Relaxed structures: Ibam SiS2(010) on P63/mmc WSe2(0001)

3 cells of SiS2(010) on 10 of WSe2(0001), with [100] along [1-100]; the film is strained by +2.4% and −0.5% in the plane and −1.6% along its normal. The learned potential PET-MAD placed the film on the substrate, for up to three pairs of terminations. DFT then relaxed up to 6 Å on each side of the interface, with the rest of the substrate held and the rest of the film rigid, and the same atoms of each slab alone.

The interface (48 S, 80 Se, 24 Si and 40 W atoms), relaxed in r2SCAN+rVV10:
192
Lattice="0 5.7146 0 -16.4966 0 0 0 0 56" pbc="T T F"
Se -14.841 0.946 6.537
Se -11.541 0.946 6.537
Se -8.242 0.946 6.537
Se -4.942 0.946 6.537
Se -1.643 0.946 6.537
Se -16.49 3.803 6.537
Se -13.191 3.803 6.537
Se -9.892 3.803 6.537
Se -6.592 3.803 6.537
Se -3.293 3.803 6.537
W -16.493 1.898 8.201
W -13.194 1.898 8.201
W -9.894 1.898 8.201
W -6.595 1.898 8.201
W -3.296 1.898 8.201
W -14.843 4.755 8.201
W -11.544 4.755 8.201
W -8.245 4.755 8.201
W -4.945 4.755 8.201
W -1.646 4.755 8.201
Se -14.843 0.945 9.861
Se -11.544 0.945 9.861
Se -8.245 0.945 9.861
Se -4.945 0.945 9.861
Se -1.646 0.945 9.861
Se -16.493 3.803 9.861
Se -13.193 3.803 9.861
Se -9.894 3.803 9.861
Se -6.595 3.803 9.861
Se -3.296 3.803 9.861
Se -13.197 1.905 13.177
Se -9.898 1.905 13.177
Se -6.599 1.905 13.177
Se -3.299 1.905 13.177
Se 0 1.905 13.177
Se -14.847 4.762 13.177
Se -11.548 4.762 13.177
Se -8.248 4.762 13.177
Se -4.949 4.762 13.177
Se -1.65 4.762 13.177
W -14.847 0.952 14.843
W -11.548 0.952 14.843
W -8.248 0.952 14.843
W -4.949 0.952 14.843
W -1.65 0.952 14.843
W -13.197 3.81 14.843
W -9.898 3.81 14.843
W -6.599 3.81 14.843
W -3.299 3.81 14.843
W 0 3.81 14.843
Se -13.197 1.905 16.51
Se -9.898 1.905 16.51
Se -6.599 1.905 16.51
Se -3.299 1.905 16.51
Se 0 1.905 16.51
Se -14.847 4.762 16.51
Se -11.548 4.762 16.51
Se -8.248 4.762 16.51
Se -4.949 4.762 16.51
Se -1.65 4.762 16.51
Se -14.847 0.952 19.719
Se -11.548 0.952 19.719
Se -8.248 0.952 19.719
Se -4.949 0.952 19.719
Se -1.65 0.952 19.719
Se -13.197 3.81 19.719
Se -9.898 3.81 19.719
Se -6.599 3.81 19.719
Se -3.299 3.81 19.719
Se 0 3.81 19.719
W -13.197 1.905 21.385
W -9.898 1.905 21.385
W -6.599 1.905 21.385
W -3.299 1.905 21.385
W 0 1.905 21.385
W -14.847 4.762 21.385
W -11.548 4.762 21.385
W -8.248 4.762 21.385
W -4.949 4.762 21.385
W -1.65 4.762 21.385
Se -14.847 0.952 23.051
Se -11.548 0.952 23.051
Se -8.248 0.952 23.051
Se -4.949 0.952 23.051
Se -1.65 0.952 23.051
Se -13.197 3.81 23.051
Se -9.898 3.81 23.051
Se -6.599 3.81 23.051
Se -3.299 3.81 23.051
Se 0 3.81 23.051
Se -13.204 1.914 26.334
Se -9.905 1.912 26.34
Se -6.605 1.915 26.344
Se -3.309 1.912 26.346
Se -0.011 1.915 26.337
Se -14.856 4.771 26.336
Se -11.554 4.767 26.339
Se -8.256 4.771 26.343
Se -4.955 4.771 26.347
Se -1.662 4.769 26.344
W -14.854 0.964 27.999
W -11.557 0.958 28.003
W -8.258 0.962 28.008
W -4.958 0.96 28.013
W -1.656 0.959 28.009
W -13.206 3.818 28.003
W -9.906 3.816 28.009
W -6.607 3.821 28.01
W -3.308 3.816 28.015
W -0.008 3.82 28.005
Se -13.206 1.912 29.665
Se -9.913 1.907 29.67
Se -6.611 1.92 29.672
Se -3.304 1.905 29.675
Se -0.002 1.917 29.667
Se -14.855 4.778 29.668
Se -11.557 4.765 29.672
Se -8.258 4.774 29.677
Se -4.958 4.77 29.682
Se -1.656 4.767 29.678
S -11.806 0.778 32.986
S -14.595 3.051 32.995
S -6.308 0.708 33.122
S -0.864 0.738 33.058
S -9.037 3.082 33.058
S -3.594 3.108 33.125
Si -13.199 1.912 34.132
Si -15.953 1.895 34.162
Si -10.447 1.926 34.16
Si -7.698 1.894 34.216
Si -4.951 1.906 34.245
Si -2.205 1.92 34.219
S -14.557 0.718 35.264
S -9.108 0.729 35.31
S -11.839 3.102 35.266
S -0.798 3.086 35.315
S -3.562 0.737 35.359
S -6.341 3.073 35.36
S -11.825 0.23 37.742
S -6.326 0.23 37.742
S -0.828 0.23 37.742
S -14.575 3.585 37.742
S -9.076 3.585 37.742
S -3.577 3.585 37.742
Si -15.948 4.767 38.861
Si -13.2 4.763 38.861
Si -10.45 4.767 38.861
Si -7.701 4.763 38.861
Si -4.951 4.767 38.861
Si -2.202 4.763 38.861
S -14.573 0.231 39.981
S -9.074 0.231 39.981
S -3.576 0.231 39.981
S -11.824 3.585 39.981
S -6.325 3.585 39.981
S -0.826 3.585 39.981
S -11.825 0.727 42.411
S -6.326 0.727 42.411
S -0.828 0.727 42.411
S -14.575 3.087 42.411
S -9.076 3.087 42.411
S -3.577 3.087 42.411
Si -15.949 1.906 43.53
Si -13.199 1.909 43.53
Si -10.45 1.906 43.53
Si -7.7 1.909 43.53
Si -4.951 1.906 43.53
Si -2.201 1.909 43.53
S -14.573 0.728 44.65
S -9.074 0.728 44.65
S -3.576 0.728 44.65
S -11.824 3.088 44.65
S -6.325 3.088 44.65
S -0.826 3.088 44.65
S -11.827 0.218 47.146
S -6.328 0.218 47.146
S -0.829 0.218 47.146
S -14.576 3.598 47.146
S -9.077 3.598 47.146
S -3.578 3.598 47.146
Si -15.95 4.766 48.28
Si -13.202 4.765 48.281
Si -10.451 4.766 48.28
Si -7.703 4.765 48.281
Si -4.952 4.766 48.28
Si -2.204 4.765 48.281
S -14.577 0.207 49.427
S -9.078 0.207 49.427
S -3.579 0.207 49.427
S -11.825 3.607 49.426
S -6.327 3.607 49.426
S -0.828 3.607 49.426

The strained slab of Ibam SiS2(010) alone (48 S and 24 Si atoms), relaxed in r2SCAN+rVV10:
72
Lattice="0 5.7146 0 -16.4966 0 0 0 0 30.24" pbc="T T F"
S -11.825 0.752 6.886
S -6.324 0.751 6.889
S -0.826 0.752 6.888
S -14.573 3.065 6.889
S -9.076 3.065 6.886
S -3.575 3.063 6.889
Si -15.948 1.908 8.035
Si -13.199 1.908 8.034
Si -10.45 1.908 8.033
Si -7.7 1.908 8.034
Si -4.95 1.908 8.037
Si -2.201 1.907 8.036
S -14.573 0.741 9.169
S -9.074 0.741 9.168
S -3.574 0.738 9.169
S -11.823 3.075 9.168
S -6.325 3.074 9.171
S -0.826 3.075 9.17
S -11.823 0.229 11.669
S -6.324 0.229 11.669
S -0.825 0.229 11.669
S -14.572 3.584 11.669
S -9.073 3.584 11.669
S -3.574 3.584 11.669
Si -15.946 4.766 12.789
Si -13.197 4.762 12.789
Si -10.447 4.766 12.789
Si -7.698 4.762 12.789
Si -4.948 4.766 12.789
Si -2.199 4.762 12.789
S -14.571 0.23 13.908
S -9.072 0.23 13.908
S -3.573 0.23 13.908
S -11.821 3.584 13.908
S -6.322 3.584 13.908
S -0.824 3.584 13.908
S -11.823 0.727 16.338
S -6.324 0.727 16.338
S -0.825 0.727 16.338
S -14.572 3.086 16.338
S -9.073 3.086 16.338
S -3.574 3.086 16.338
Si -15.947 1.905 17.457
Si -13.196 1.909 17.457
Si -10.448 1.905 17.457
Si -7.697 1.909 17.457
Si -4.949 1.905 17.457
Si -2.199 1.909 17.457
S -14.571 0.727 18.577
S -9.072 0.727 18.577
S -3.573 0.727 18.577
S -11.821 3.087 18.577
S -6.322 3.087 18.577
S -0.824 3.087 18.577
S -11.824 0.217 21.074
S -6.325 0.217 21.074
S -0.826 0.217 21.074
S -14.573 3.597 21.073
S -9.075 3.597 21.073
S -3.576 3.597 21.073
Si -15.947 4.765 22.207
Si -13.199 4.764 22.208
Si -10.449 4.765 22.207
Si -7.7 4.764 22.208
Si -4.95 4.765 22.207
Si -2.201 4.764 22.208
S -14.574 0.206 23.354
S -9.075 0.206 23.354
S -3.576 0.206 23.354
S -11.823 3.606 23.353
S -6.324 3.606 23.353
S -0.825 3.606 23.353
